Relaxed structures from a DFT study of Ta at the Σ3 (110) twist grain boundary in bcc Mo

They can include metastable forms and reference structures, such as a clean host or a free molecule. Learned potentials proposed many of the starting structures, and made any amorphous part.

A periodic cell (Mo155Ta), relaxed in r2SCAN with the first 24 atoms held:
156
Lattice="7.7178 5.4573 0 -7.7178 5.4573 0 -1.2939 -1.0299 29.1011" pbc="T T T"
Mo -3.859 4.106 0.008
Mo 3.859 4.106 0.008
Mo -3.859 6.834 0.008
Mo 3.859 6.834 0.008
Mo -1.278 2.285 0.075
Mo 1.276 3.164 0.08
Mo -1.278 5.014 0.075
Mo 6.44 5.014 0.075
Mo -6.442 5.892 0.08
Mo 1.276 5.893 0.08
Mo -1.278 7.742 0.075
Mo 1.276 8.621 0.08
Mo -3.873 1.317 26.81
Mo 1.288 2.204 26.816
Mo -3.873 4.046 26.81
Mo 3.845 4.046 26.81
Mo -6.43 4.932 26.816
Mo 1.288 4.933 26.816
Mo -3.873 6.774 26.81
Mo 1.288 7.661 26.816
Mo -1.293 0.379 26.88
Mo -1.293 3.108 26.88
Mo -1.293 5.836 26.88
Mo -1.293 8.565 26.88
Mo 0 1.36 2.283
Mo 2.575 2.275 2.272
Mo -2.573 3.178 2.271
Mo 0 4.089 2.285
Mo -5.143 5.004 2.271
Mo 2.575 5.004 2.27
Mo -2.573 5.907 2.272
Mo 5.144 5.907 2.272
Mo 0 6.817 2.284
Mo 2.575 7.732 2.271
Mo -2.574 8.636 2.271
Mo 0.001 9.546 2.285
Mo -1.288 2.273 4.5
Mo 1.288 3.177 4.495
Mo -3.859 4.088 4.493
Mo 3.859 4.089 4.494
Mo -1.288 5.001 4.499
Mo 6.431 5.002 4.498
Mo -6.429 5.906 4.499
Mo 1.287 5.905 4.499
Mo -3.858 6.818 4.493
Mo 3.859 6.817 4.492
Mo -1.287 7.731 4.499
Mo 1.288 8.634 4.497
Mo 0.001 1.36 6.728
Mo 2.576 2.268 6.731
Mo -2.577 3.177 6.724
Mo -0.001 4.087 6.73
Mo -5.143 4.994 6.725
Mo 2.574 4.995 6.729
Mo -2.575 5.908 6.723
Mo 5.142 5.907 6.726
Mo 0.001 6.819 6.724
Mo 2.575 7.724 6.727
Mo -2.574 8.639 6.724
Mo 0 9.546 6.726
Mo -1.279 4.994 8.94
Mo -3.869 6.821 8.944
Mo -1.288 2.266 8.956
Mo 1.286 3.175 8.958
Mo -3.863 4.083 8.96
Mo 3.857 4.09 8.962
Mo 6.432 5.001 8.956
Mo -6.434 5.903 8.953
Mo 1.29 5.903 8.955
Mo 3.856 6.812 8.96
Mo -1.286 7.731 8.956
Mo 1.287 8.631 8.95
Mo 0 1.358 11.174
Mo 2.572 2.268 11.187
Mo -2.574 3.152 11.185
Mo 0 4.085 11.176
Mo -5.165 4.988 11.184
Mo 2.573 4.997 11.188
Ta -2.576 5.899 11.19
Mo 5.142 5.9 11.187
Mo 0.018 6.821 11.174
Mo 2.569 7.721 11.188
Mo -2.575 8.647 11.188
Mo 0.004 9.55 11.175
Mo -1.275 2.278 13.382
Mo 1.279 3.159 13.386
Mo -1.265 5.003 13.408
Mo 6.443 5.016 13.385
Mo -6.442 5.887 13.391
Mo 1.279 5.889 13.39
Mo -1.276 7.744 13.386
Mo 1.277 8.617 13.393
Mo -3.859 4.076 13.457
Mo 3.857 4.077 13.456
Mo -3.871 6.806 13.474
Mo 3.857 6.801 13.455
Mo -0.004 1.317 15.684
Mo -2.583 2.224 15.749
Mo -0.004 4.048 15.68
Mo 0 6.776 15.691
Mo -0.003 9.503 15.686
Mo -5.138 3.112 15.756
Mo 2.577 3.111 15.755
Mo -2.59 4.955 15.759
Mo 5.134 4.951 15.75
Mo -5.146 5.841 15.762
Mo 2.579 5.839 15.757
Mo -2.58 7.681 15.756
Mo -1.288 0.394 17.947
Mo 1.279 2.222 17.947
Mo -1.288 3.123 17.947
Mo -6.437 4.948 17.948
Mo 1.281 4.948 17.948
Mo -1.287 5.85 17.949
Mo 1.281 7.677 17.948
Mo -1.287 8.58 17.948
Mo -3.861 4.033 17.959
Mo 3.857 4.034 17.96
Mo -3.861 6.764 17.961
Mo 3.857 6.762 17.959
Mo -0.005 1.306 20.163
Mo -2.573 2.218 20.169
Mo -5.151 3.121 20.169
Mo 2.567 3.122 20.169
Mo -0.005 4.035 20.163
Mo -2.574 4.947 20.17
Mo 5.144 4.947 20.17
Mo -5.151 5.85 20.169
Mo 2.567 5.85 20.169
Mo -0.005 6.763 20.163
Mo -2.574 7.675 20.17
Mo -0.005 9.492 20.163
Mo -1.29 0.394 22.404
Mo -3.862 1.306 22.398
Mo 1.278 2.21 22.397
Mo -1.29 3.122 22.404
Mo -3.863 4.035 22.398
Mo 3.855 4.035 22.398
Mo -6.44 4.939 22.397
Mo 1.278 4.939 22.397
Mo -1.291 5.851 22.404
Mo -3.863 6.764 22.398
Mo 1.278 7.667 22.397
Mo -1.29 8.58 22.404
Mo -0.008 1.305 24.619
Mo -2.576 2.208 24.619
Mo -5.152 3.123 24.608
Mo 2.565 3.123 24.608
Mo -7.725 4.033 24.619
Mo -0.008 4.034 24.619
Mo -2.576 4.937 24.619
Mo 5.142 4.936 24.619
Mo -5.152 5.852 24.608
Mo 2.565 5.852 24.608
Mo -0.008 6.762 24.619
Mo -2.576 7.665 24.619

A periodic cell (Mo155Ta), relaxed in r2SCAN with the first 24 atoms held:
156
Lattice="7.7178 5.4573 0 -7.7178 5.4573 0 -1.2939 -1.0299 29.1011" pbc="T T T"
Mo -3.859 4.106 0.008
Mo 3.859 4.106 0.008
Mo -3.859 6.834 0.008
Mo 3.859 6.834 0.008
Mo -1.278 2.285 0.075
Mo 1.276 3.164 0.08
Mo -1.278 5.014 0.075
Mo 6.44 5.014 0.075
Mo -6.442 5.892 0.08
Mo 1.276 5.893 0.08
Mo -1.278 7.742 0.075
Mo 1.276 8.621 0.08
Mo -3.873 1.317 26.81
Mo 1.288 2.204 26.816
Mo -3.873 4.046 26.81
Mo 3.845 4.046 26.81
Mo -6.43 4.932 26.816
Mo 1.288 4.933 26.816
Mo -3.873 6.774 26.81
Mo 1.288 7.661 26.816
Mo -1.293 0.379 26.88
Mo -1.293 3.108 26.88
Mo -1.293 5.836 26.88
Mo -1.293 8.565 26.88
Mo 0.001 1.36 2.285
Mo 2.575 2.275 2.271
Mo -2.573 3.179 2.271
Mo 0 4.089 2.284
Mo -5.143 5.003 2.271
Mo 2.575 5.004 2.271
Mo -2.573 5.907 2.271
Mo 5.144 5.907 2.271
Mo 0 6.817 2.285
Mo 2.575 7.732 2.271
Mo -2.573 8.636 2.271
Mo 0 9.546 2.285
Mo -1.287 2.273 4.499
Mo 1.288 3.177 4.498
Mo -3.858 4.089 4.492
Mo 3.859 4.089 4.493
Mo -1.287 5.001 4.499
Mo 6.431 5.002 4.498
Mo -6.43 5.905 4.498
Mo 1.288 5.905 4.498
Mo -3.858 6.818 4.493
Mo 3.859 6.818 4.493
Mo -1.287 7.73 4.499
Mo 1.288 8.634 4.497
Mo 0 1.359 6.726
Mo 2.576 2.268 6.727
Mo -2.575 3.179 6.725
Mo 0 4.088 6.726
Mo -5.142 4.996 6.726
Mo 2.576 4.996 6.727
Mo -2.576 5.908 6.725
Mo 5.142 5.908 6.725
Mo 0 6.817 6.726
Mo 2.576 7.725 6.727
Mo -2.576 8.637 6.725
Mo 0 9.545 6.726
Mo -1.288 2.271 8.954
Mo 1.287 3.175 8.953
Mo -3.859 4.087 8.959
Mo 3.858 4.087 8.959
Mo -1.288 4.999 8.954
Mo 6.429 4.999 8.954
Mo -6.431 5.903 8.953
Mo 1.287 5.903 8.953
Mo -3.86 6.815 8.959
Mo 3.858 6.815 8.959
Mo -1.288 7.728 8.953
Mo 1.287 8.632 8.953
Mo -0.001 1.359 11.167
Mo 2.573 2.268 11.181
Mo -2.574 3.173 11.18
Mo 0 4.087 11.168
Mo -5.144 4.999 11.18
Mo 2.573 4.997 11.182
Mo -2.574 5.903 11.181
Mo 5.143 5.902 11.181
Mo -0.001 6.816 11.167
Mo 2.573 7.726 11.18
Mo -2.576 8.629 11.181
Mo -0.001 9.542 11.165
Mo -1.274 2.285 13.374
Mo 1.278 3.16 13.379
Mo -3.855 4.072 13.438
Mo 3.858 4.074 13.445
Mo -1.275 5.015 13.373
Mo 6.435 5.013 13.368
Mo -6.447 5.887 13.37
Mo 1.278 5.891 13.378
Mo 3.859 6.803 13.443
Mo -1.276 7.743 13.375
Mo 1.281 8.618 13.372
Mo -3.86 6.801 13.45
Mo -0.003 1.314 15.673
Mo -2.583 2.221 15.734
Mo -5.14 3.107 15.743
Mo 2.578 3.116 15.747
Mo -0.005 4.046 15.675
Mo -2.581 4.95 15.737
Mo 5.132 4.951 15.737
Mo -5.129 5.848 15.722
Mo 2.579 5.836 15.745
Mo -0.004 6.77 15.674
Mo -2.582 7.68 15.742
Mo -0.016 9.499 15.657
Mo -1.31 0.402 17.944
Mo 1.282 2.239 17.943
Mo -1.291 3.126 17.941
Mo 1.28 4.948 17.942
Ta -6.438 4.95 17.937
Mo -1.288 5.85 17.94
Mo 1.28 7.658 17.941
Mo -1.288 8.579 17.941
Mo -3.841 4.025 17.953
Mo 3.857 4.032 17.952
Mo -3.861 6.762 17.951
Mo 3.862 6.755 17.951
Mo -0.008 1.307 20.162
Mo -2.574 2.218 20.173
Mo -5.149 3.118 20.166
Mo 2.567 3.124 20.167
Mo -0.008 4.036 20.162
Mo -2.571 4.946 20.168
Mo 5.141 4.945 20.169
Mo 2.569 5.846 20.168
Mo -5.141 5.853 20.183
Mo -0.006 6.758 20.161
Mo -2.575 7.674 20.165
Mo -0.015 9.485 20.179
Mo -1.292 0.395 22.407
Mo -3.862 1.305 22.398
Mo 1.276 2.211 22.398
Mo -1.291 3.122 22.404
Mo -3.862 4.032 22.401
Mo 3.856 4.033 22.397
Mo -6.439 4.938 22.4
Mo 1.278 4.938 22.397
Mo -1.292 5.852 22.403
Mo -3.863 6.764 22.394
Mo 1.28 7.664 22.398
Mo -1.29 8.579 22.399
Mo -0.008 1.305 24.62
Mo -2.576 2.208 24.621
Mo -5.152 3.122 24.608
Mo 2.565 3.122 24.607
Mo -7.725 4.033 24.619
Mo -0.008 4.034 24.619
Mo -2.577 4.937 24.618
Mo 5.142 4.936 24.618
Mo -5.153 5.852 24.608
Mo 2.566 5.851 24.609
Mo -0.008 6.762 24.617
Mo -2.576 7.665 24.622

A slab (Mo155Ta), relaxed in r2SCAN with the first 24 atoms held:
156
Lattice="7.7178 5.4573 0 -7.7178 5.4573 0 0 0 39.62" pbc="T T F"
Mo 1.286 2.173 17.513
Mo -3.873 4.019 17.513
Mo 3.845 4.019 17.513
Mo -6.432 4.901 17.513
Mo 1.286 4.902 17.513
Mo -3.873 6.747 17.513
Mo 3.845 6.748 17.513
Mo 1.286 7.63 17.513
Mo -1.294 3.096 17.575
Mo -1.294 5.824 17.575
Mo 6.424 5.825 17.575
Mo -1.294 8.553 17.575
Mo 2.565 3.096 19.814
Mo -5.153 5.824 19.814
Mo 2.565 5.825 19.814
Mo 2.565 8.553 19.814
Mo -0.017 2.171 19.882
Mo -2.57 4.021 19.882
Mo 5.148 4.021 19.882
Mo -0.017 4.9 19.882
Mo -2.57 6.75 19.882
Mo 5.148 6.75 19.882
Mo -0.017 7.628 19.882
Mo -0.017 10.357 19.882
Mo -0.007 1.278 6.502
Mo -2.579 2.185 6.502
Mo 2.566 3.096 6.503
Mo -0.007 4.007 6.502
Mo -2.579 4.914 6.502
Mo 5.139 4.914 6.502
Mo -5.152 5.825 6.503
Mo 2.566 5.825 6.503
Mo -0.007 6.736 6.502
Mo -2.579 7.642 6.502
Mo 2.566 8.553 6.503
Mo -0.007 9.464 6.502
Mo 1.279 2.186 8.621
Mo -1.293 3.096 8.622
Mo -3.866 4.006 8.621
Mo 3.852 4.006 8.621
Mo -6.439 4.915 8.621
Mo 1.279 4.915 8.621
Mo -1.293 5.825 8.622
Mo 6.425 5.825 8.622
Mo -3.866 6.734 8.621
Mo 3.852 6.734 8.621
Mo 1.279 7.644 8.621
Mo -1.293 8.553 8.622
Mo -0.008 1.277 10.859
Mo -2.578 2.187 10.859
Mo 2.566 3.096 10.86
Mo -0.008 4.005 10.859
Mo -2.578 4.915 10.859
Mo 5.139 4.915 10.859
Mo -5.152 5.825 10.86
Mo 2.566 5.825 10.86
Mo -0.008 6.734 10.859
Mo -2.578 7.644 10.859
Mo 2.566 8.553 10.86
Mo -0.008 9.463 10.859
Mo 1.278 2.183 13.091
Mo -1.293 3.096 13.098
Mo -3.864 4.008 13.091
Mo 3.854 4.008 13.091
Mo -6.44 4.912 13.091
Mo 1.278 4.912 13.091
Mo -1.293 5.825 13.098
Mo 6.425 5.825 13.098
Mo -3.864 6.737 13.091
Mo 3.853 6.737 13.091
Mo 1.278 7.641 13.091
Mo -1.293 8.553 13.098
Mo -0.009 1.279 15.316
Mo -2.578 2.184 15.316
Mo 2.566 3.096 15.305
Mo -0.009 4.008 15.316
Mo -2.578 4.913 15.316
Mo 5.139 4.913 15.316
Mo -5.152 5.825 15.305
Mo 2.566 5.825 15.305
Mo -0.009 6.736 15.316
Mo -2.578 7.641 15.316
Mo 2.566 8.553 15.305
Mo -0.009 9.465 15.316
Mo 1.281 1.28 22.077
Mo -1.293 3.096 22.088
Mo 1.281 4.008 22.079
Mo -3.868 4.912 22.077
Mo 3.849 4.912 22.076
Mo -1.293 5.825 22.09
Mo 6.424 5.825 22.09
Mo 1.282 6.737 22.077
Mo -3.869 7.641 22.079
Mo 3.85 7.641 22.079
Mo -1.294 8.553 22.088
Mo 1.282 9.465 22.079
Mo -0.006 2.184 24.305
Mo 2.565 3.096 24.297
Mo -2.581 4.008 24.305
Mo 5.137 4.009 24.305
Mo -0.005 4.913 24.302
Mo -5.152 5.825 24.3
Mo 2.566 5.824 24.299
Mo -2.581 6.737 24.303
Mo 5.136 6.736 24.302
Mo -0.006 7.641 24.305
Mo 2.566 8.553 24.297
Mo -0.005 10.37 24.303
Mo 1.282 1.275 26.533
Mo -1.293 3.096 26.529
Mo 1.281 4.003 26.535
Mo -3.868 4.916 26.533
Mo 3.85 4.916 26.532
Mo -1.295 5.823 26.536
Mo 6.426 5.826 26.536
Mo 1.281 6.733 26.532
Mo -3.867 7.645 26.534
Mo 3.85 7.646 26.535
Mo -1.293 8.553 26.533
Mo 1.281 9.462 26.534
Mo -0.007 2.186 28.77
Mo 2.567 3.096 28.76
Mo -2.58 4.006 28.77
Mo 5.138 4.004 28.764
Mo -0.008 4.913 28.761
Mo -5.152 5.824 28.758
Mo 2.566 5.824 28.76
Mo -2.579 6.737 28.761
Mo 5.139 6.736 28.761
Mo -0.007 7.645 28.764
Mo 2.564 8.552 28.76
Mo -0.007 10.37 28.761
Mo 1.274 1.278 30.994
Mo -1.293 3.096 30.998
Mo 1.279 4.007 31.002
Mo -3.861 4.914 30.994
Mo 3.854 4.917 30.998
Mo -1.292 5.825 31.003
Mo 6.422 5.824 31.003
Mo 1.277 6.732 30.998
Mo -3.873 7.634 31.016
Mo 3.852 7.641 31.002
Mo -1.293 8.553 30.997
Mo 1.286 9.472 31.016
Mo -0.004 2.18 33.135
Mo 2.56 3.121 33.135
Mo -2.582 4.01 33.135
Mo 5.139 4.016 33.13
Mo -0.011 4.91 33.132
Mo 2.565 5.825 33.123
Mo -2.552 6.741 33.136
Mo 5.142 6.738 33.132
Mo -0.008 7.633 33.13
Mo 2.571 8.528 33.135
Mo -0.034 10.365 33.136
Ta -5.152 5.824 33.239

A slab (Mo155Ta), relaxed in r2SCAN with the first 24 atoms held:
156
Lattice="7.7178 5.4573 0 -7.7178 5.4573 0 0 0 39.62" pbc="T T F"
Mo 1.286 2.173 17.513
Mo -3.873 4.019 17.513
Mo 3.845 4.019 17.513
Mo -6.432 4.901 17.513
Mo 1.286 4.902 17.513
Mo -3.873 6.747 17.513
Mo 3.845 6.748 17.513
Mo 1.286 7.63 17.513
Mo -1.294 3.096 17.575
Mo -1.294 5.824 17.575
Mo 6.424 5.825 17.575
Mo -1.294 8.553 17.575
Mo 2.565 3.096 19.814
Mo -5.153 5.824 19.814
Mo 2.565 5.825 19.814
Mo 2.565 8.553 19.814
Mo -0.017 2.171 19.882
Mo -2.57 4.021 19.882
Mo 5.148 4.021 19.882
Mo -0.017 4.9 19.882
Mo -2.57 6.75 19.882
Mo 5.148 6.75 19.882
Mo -0.017 7.628 19.882
Mo -0.017 10.357 19.882
Mo -0.007 1.278 6.5
Mo -2.579 2.185 6.5
Mo 2.566 3.096 6.501
Mo -0.007 4.007 6.5
Mo -2.578 4.914 6.5
Mo 5.139 4.913 6.5
Mo -5.152 5.825 6.501
Mo 2.566 5.824 6.501
Mo -0.007 6.736 6.5
Mo -2.578 7.642 6.5
Mo 2.566 8.553 6.501
Mo -0.007 9.464 6.5
Mo 1.28 2.186 8.619
Mo -1.293 3.096 8.621
Mo -3.865 4.005 8.619
Mo 3.853 4.005 8.619
Mo -6.438 4.915 8.619
Mo 1.28 4.915 8.619
Mo -1.293 5.825 8.621
Mo 6.425 5.825 8.621
Mo -3.865 6.734 8.619
Mo 3.853 6.734 8.619
Mo 1.28 7.644 8.619
Mo -1.293 8.553 8.621
Mo -0.008 1.276 10.858
Mo -2.578 2.187 10.858
Mo 2.566 3.096 10.859
Mo -0.008 4.005 10.858
Mo -2.578 4.915 10.858
Mo 5.14 4.915 10.858
Mo -5.152 5.825 10.859
Mo 2.566 5.824 10.859
Mo -0.008 6.734 10.858
Mo -2.578 7.644 10.858
Mo 2.566 8.553 10.859
Mo -0.008 9.462 10.858
Mo 1.278 2.183 13.091
Mo -1.293 3.096 13.097
Mo -3.864 4.008 13.091
Mo 3.854 4.008 13.091
Mo -6.44 4.912 13.091
Mo 1.278 4.912 13.091
Mo -1.293 5.825 13.097
Mo 6.425 5.824 13.097
Mo -3.864 6.737 13.091
Mo 3.854 6.737 13.091
Mo 1.278 7.641 13.091
Mo -1.293 8.553 13.097
Mo -0.009 1.279 15.316
Mo -2.578 2.184 15.316
Mo 2.566 3.096 15.305
Mo -0.009 4.008 15.316
Mo -2.578 4.913 15.316
Mo 5.14 4.913 15.316
Mo -5.152 5.825 15.304
Mo 2.566 5.825 15.304
Mo -0.009 6.736 15.316
Mo -2.578 7.641 15.316
Mo 2.566 8.553 15.304
Mo -0.009 9.465 15.316
Mo 1.281 1.279 22.078
Mo -1.293 3.096 22.089
Mo 1.282 4.008 22.078
Mo -3.868 4.913 22.077
Mo 3.85 4.913 22.078
Mo -1.294 5.825 22.09
Mo 6.424 5.825 22.09
Mo 1.281 6.737 22.077
Mo -3.868 7.641 22.078
Mo 3.85 7.641 22.078
Mo -1.293 8.553 22.089
Mo 1.281 9.465 22.078
Mo -0.005 2.184 24.305
Mo 2.566 3.096 24.298
Mo -2.581 4.008 24.305
Mo 5.136 4.007 24.305
Mo -0.005 4.912 24.304
Mo -5.153 5.824 24.299
Mo 2.566 5.825 24.299
Mo -2.581 6.737 24.304
Mo 5.137 6.737 24.305
Mo -0.006 7.641 24.305
Mo 2.566 8.553 24.297
Mo -0.006 10.369 24.305
Mo 1.282 1.278 26.533
Mo -1.291 3.098 26.534
Mo 1.282 4.006 26.534
Mo -3.868 4.915 26.536
Mo 3.85 4.913 26.533
Mo -1.293 5.824 26.536
Mo 6.425 5.824 26.532
Mo 1.282 6.734 26.536
Mo -3.868 7.643 26.534
Mo 3.851 7.645 26.538
Mo -1.295 8.551 26.534
Mo 1.28 9.461 26.538
Mo -0.003 2.191 28.764
Mo 2.566 3.095 28.761
Mo -2.579 4.01 28.767
Mo 5.135 4 28.764
Mo -0.005 4.917 28.765
Mo -5.149 5.824 28.764
Mo 2.563 5.824 28.764
Mo -2.581 6.732 28.765
Mo 5.13 6.739 28.75
Mo -0.007 7.639 28.767
Mo 2.566 8.553 28.767
Mo 0.002 10.367 28.75
Mo 1.298 1.282 31.012
Mo -1.295 3.113 31.01
Mo 1.284 4.009 31.014
Mo -3.866 4.915 31.013
Mo 3.834 4.909 31.011
Mo -1.293 5.824 31.014
Ta 6.425 5.824 31.001
Mo 1.28 6.734 31.013
Mo -3.87 7.639 31.014
Mo 3.851 7.644 31.015
Mo -1.291 8.535 31.01
Mo 1.281 9.462 31.015
Mo -0.006 2.183 33.135
Mo -2.582 4.005 33.14
Mo 5.138 4.007 33.136
Mo -0.003 4.917 33.147
Mo -5.151 5.823 33.143
Mo 2.566 5.825 33.143
Mo -2.583 6.731 33.147
Mo -0.004 7.643 33.14
Mo 2.566 8.553 33.145
Mo 2.566 3.095 33.155
Mo 5.122 6.745 33.174
Mo 0.01 10.359 33.174
